Relaxed structures: Fm-3m HgF2(110) on I4/mmm SnF4(001)

3 cells of HgF2(110) on 4 of SnF4(001), with [001] along [110]; the film is strained by +3.8% and −2.2% in the plane and −0.3% along its normal. The learned potential PET-MAD placed the film on the substrate, for up to three pairs of terminations. DFT then relaxed up to 6 Å on each side of the interface, with the rest of the substrate held and the rest of the film rigid, and the same atoms of each slab alone.

The interface (152 F, 36 Hg and 20 Sn atoms), relaxed in r2SCAN+rVV10:
208
Lattice="4.0647 4.0647 0 -8.1294 8.1294 0 0 0 57.6" pbc="T T F"
F -0.011 4.065 7.169
F 4.053 4.065 7.169
F -4.076 8.13 7.169
F -0.011 8.13 7.169
F -0.002 2.03 9.031
F -2.037 4.061 9.032
Sn -0.004 4.061 9.046
F 2.028 4.061 9.032
Sn 4.061 4.061 9.046
F -4.066 6.095 9.031
F -0.002 6.095 9.031
F -6.101 8.126 9.032
Sn -4.068 8.126 9.046
F -2.037 8.126 9.032
Sn -0.004 8.126 9.046
F -4.066 10.159 9.031
F -0.004 4.067 10.937
F 4.061 4.067 10.937
F -4.069 8.132 10.937
F -0.004 8.132 10.937
F -2.034 2.034 11.069
F 2.03 2.034 11.069
F -6.099 6.099 11.069
F -2.034 6.099 11.069
Sn -2.032 2.032 12.961
F 0 2.032 12.961
Sn 2.032 2.032 12.961
F -2.032 4.065 12.961
F 2.032 4.065 12.961
Sn -6.097 6.097 12.961
F -4.065 6.097 12.961
Sn -2.032 6.097 12.961
F 0 6.097 12.961
F -6.097 8.129 12.961
F -2.032 8.129 12.961
F -4.065 10.162 12.961
F 0 0 14.864
F -2.032 2.032 14.861
F 2.032 2.032 14.861
F -4.065 4.065 14.864
F 0 4.065 14.864
F -6.097 6.097 14.861
F -2.032 6.097 14.861
F -4.065 8.129 14.864
Sn 0 0 16.764
F 0 2.032 16.764
Sn -4.065 4.065 16.764
F -2.032 4.065 16.764
Sn 0 4.065 16.764
F 2.032 4.065 16.764
F -4.065 6.097 16.764
F 0 6.097 16.764
F -6.097 8.129 16.764
Sn -4.065 8.129 16.764
F -2.032 8.129 16.764
F -4.065 10.162 16.764
F 0 0 18.664
F -2.032 2.032 18.667
F 2.032 2.032 18.667
F -4.065 4.065 18.664
F 0 4.065 18.664
F -6.097 6.097 18.667
F -2.032 6.097 18.667
F -4.065 8.129 18.664
Sn -2.032 2.032 20.567
F 0 2.032 20.567
Sn 2.032 2.032 20.567
F -2.032 4.065 20.567
F 2.032 4.065 20.567
Sn -6.097 6.097 20.567
F -4.065 6.097 20.567
Sn -2.032 6.097 20.567
F 0 6.097 20.567
F -6.097 8.129 20.567
F -2.032 8.129 20.567
F -4.065 10.162 20.567
F -0.018 3.999 22.495
F -4.046 4.112 22.513
F -2.038 6.112 22.454
F 2.024 6.093 22.454
F -4.119 8.096 22.548
F -6.082 10.165 22.455
F -2.044 10.157 22.455
F -8.089 8.155 22.56
F 0.004 6.092 24.296
F 2.022 4.047 24.383
F -2.035 4.063 24.437
Sn -0.006 4.068 24.386
Sn 4.054 4.065 24.448
Sn -4.066 8.123 24.436
F -2.034 8.129 24.378
Sn -0.002 8.117 24.403
F -4.069 10.158 24.435
F 0.001 2.038 24.513
F -4.081 6.086 24.508
F -6.102 8.131 24.555
F 0.014 4.227 26.25
F 3.93 4.029 26.315
F -0.03 7.963 26.267
F -3.936 8.161 26.304
F 1.904 5.728 28.573
F -2.182 6.093 28.557
F 0.537 3.319 28.734
Hg -0.139 5.92 28.717
F -0.806 8.484 28.78
F -4.961 8.795 28.788
F -3.469 11.111 28.766
Hg 2.597 3.199 28.856
Hg -2.879 8.607 28.894
Hg -0.798 2.548 30.686
F 3.528 4.41 30.732
F -1.083 4.762 30.699
Hg -3.523 5.189 30.697
F 0.825 7.039 30.713
Hg -6.23 7.946 30.73
F 1.66 2.062 30.824
F -3.783 7.388 30.763
F -1.932 9.768 30.834
Hg 2.585 3.21 32.718
F 0.268 3.528 32.689
F 2.206 5.625 32.685
Hg -0.123 5.898 32.695
F -2.449 6.175 32.69
F -0.525 8.27 32.693
Hg -2.833 8.598 32.725
F -5.123 8.896 32.697
F -3.242 11.057 32.696
F 1.569 2.179 34.634
Hg -0.802 2.518 34.634
F 3.602 4.211 34.634
F -1.141 4.889 34.634
Hg -3.512 5.227 34.634
F 0.892 6.921 34.634
F -3.85 7.598 34.634
Hg -6.221 7.937 34.634
F -1.818 9.631 34.634
Hg 2.585 3.195 36.586
F 0.214 3.534 36.586
F 2.247 5.566 36.586
Hg -0.124 5.905 36.586
F -2.495 6.243 36.586
F -0.463 8.276 36.586
Hg -2.834 8.615 36.586
F -5.205 8.953 36.586
F -3.173 10.986 36.586
F 1.569 2.179 38.539
Hg -0.802 2.518 38.539
F 3.602 4.211 38.539
F -1.141 4.889 38.539
Hg -3.512 5.227 38.539
F 0.892 6.921 38.539
F -3.85 7.598 38.539
Hg -6.221 7.937 38.539
F -1.818 9.631 38.539
Hg 2.585 3.195 40.491
F 0.214 3.534 40.491
F 2.247 5.566 40.491
Hg -0.124 5.905 40.491
F -2.495 6.243 40.491
F -0.463 8.276 40.491
Hg -2.834 8.615 40.491
F -5.205 8.953 40.491
F -3.173 10.986 40.491
F 1.569 2.179 42.444
Hg -0.802 2.518 42.444
F 3.602 4.211 42.444
F -1.141 4.889 42.444
Hg -3.512 5.227 42.444
F 0.892 6.921 42.444
F -3.85 7.598 42.444
Hg -6.221 7.937 42.444
F -1.818 9.631 42.444
Hg 2.585 3.195 44.396
F 0.214 3.534 44.396
F 2.247 5.566 44.396
Hg -0.124 5.905 44.396
F -2.495 6.243 44.396
F -0.463 8.276 44.396
Hg -2.834 8.615 44.396
F -5.205 8.953 44.396
F -3.173 10.986 44.396
F 1.603 2.112 46.34
Hg -0.804 2.516 46.337
F 3.566 4.275 46.34
F -1.107 4.822 46.34
Hg -3.513 5.226 46.337
F 0.856 6.985 46.34
F -3.817 7.532 46.34
Hg -6.223 7.935 46.337
F -1.854 9.694 46.34
F 0.382 3.453 48.294
F 2.075 5.639 48.295
F -2.328 6.162 48.294
F -0.635 8.349 48.295
F -5.038 8.872 48.294
F -3.345 11.059 48.295
Hg 2.582 3.19 48.38
Hg -0.128 5.9 48.38
Hg -2.837 8.61 48.38
Hg -0.811 2.517 50.273
Hg -3.521 5.227 50.273
Hg -6.231 7.937 50.273
F 1.748 1.865 50.398
F 3.414 4.523 50.407
F -0.962 4.575 50.398
F 0.704 7.233 50.407
F -3.672 7.285 50.398
F -2.006 9.943 50.407

The strained slab of Fm-3m HgF2(110) alone (72 F and 36 Hg atoms), relaxed in r2SCAN+rVV10:
108
Lattice="4.0647 4.0647 0 -8.1294 8.1294 0 0 0 35.84" pbc="T T F"
F 0.519 3.349 7.076
F 1.919 5.755 7.097
F -2.185 6.067 7.09
F -0.804 8.476 7.088
F -4.906 8.779 7.096
F -3.506 11.168 7.095
Hg 2.575 3.2 7.214
Hg -0.131 5.921 7.214
Hg -2.857 8.62 7.219
Hg -0.807 2.511 9.105
Hg -3.514 5.231 9.1
Hg -6.239 7.937 9.102
F 1.653 2.013 9.162
F 3.502 4.365 9.165
F -1.063 4.725 9.156
F 0.805 7.082 9.16
F -3.784 7.447 9.162
F -1.913 9.79 9.16
Hg 2.576 3.195 11.111
F 0.276 3.49 11.087
F 2.172 5.614 11.102
Hg -0.138 5.904 11.093
F -2.429 6.198 11.097
F -0.541 8.33 11.096
Hg -2.842 8.621 11.103
F -5.147 8.902 11.093
F -3.255 11.044 11.103
F 1.567 2.183 13.039
Hg -0.804 2.521 13.039
F 3.599 4.215 13.039
F -1.143 4.892 13.039
Hg -3.514 5.231 13.039
F 0.889 6.925 13.039
F -3.853 7.602 13.039
Hg -6.224 7.941 13.039
F -1.821 9.634 13.039
Hg 2.583 3.199 14.992
F 0.212 3.537 14.992
F 2.244 5.57 14.992
Hg -0.127 5.909 14.992
F -2.498 6.247 14.992
F -0.466 8.28 14.992
Hg -2.837 8.618 14.992
F -5.208 8.957 14.992
F -3.176 10.989 14.992
F 1.567 2.183 16.944
Hg -0.804 2.521 16.944
F 3.599 4.215 16.944
F -1.143 4.892 16.944
Hg -3.514 5.231 16.944
F 0.889 6.925 16.944
F -3.853 7.602 16.944
Hg -6.224 7.941 16.944
F -1.821 9.634 16.944
Hg 2.583 3.199 18.896
F 0.212 3.537 18.896
F 2.244 5.57 18.896
Hg -0.127 5.909 18.896
F -2.498 6.247 18.896
F -0.466 8.28 18.896
Hg -2.837 8.618 18.896
F -5.208 8.957 18.896
F -3.176 10.989 18.896
F 1.567 2.183 20.849
Hg -0.804 2.521 20.849
F 3.599 4.215 20.849
F -1.143 4.892 20.849
Hg -3.514 5.231 20.849
F 0.889 6.925 20.849
F -3.853 7.602 20.849
Hg -6.224 7.941 20.849
F -1.821 9.634 20.849
Hg 2.583 3.199 22.802
F 0.212 3.537 22.802
F 2.244 5.57 22.802
Hg -0.127 5.909 22.802
F -2.498 6.247 22.802
F -0.466 8.28 22.802
Hg -2.837 8.618 22.802
F -5.208 8.957 22.802
F -3.176 10.989 22.802
F 1.6 2.116 24.746
Hg -0.806 2.519 24.743
F 3.563 4.279 24.745
F -1.11 4.825 24.746
Hg -3.516 5.229 24.743
F 0.853 6.988 24.745
F -3.82 7.535 24.746
Hg -6.226 7.939 24.743
F -1.857 9.698 24.745
F 0.379 3.456 26.7
F 2.072 5.643 26.701
F -2.331 6.166 26.7
F -0.637 8.353 26.701
F -5.041 8.876 26.7
F -3.347 11.062 26.701
Hg 2.58 3.194 26.786
Hg -0.13 5.904 26.786
Hg -2.84 8.614 26.786
Hg -0.814 2.521 28.679
Hg -3.523 5.231 28.679
Hg -6.233 7.941 28.679
F 1.745 1.869 28.804
F 3.411 4.527 28.813
F -0.965 4.579 28.804
F 0.701 7.237 28.813
F -3.675 7.288 28.804
F -2.008 9.946 28.813
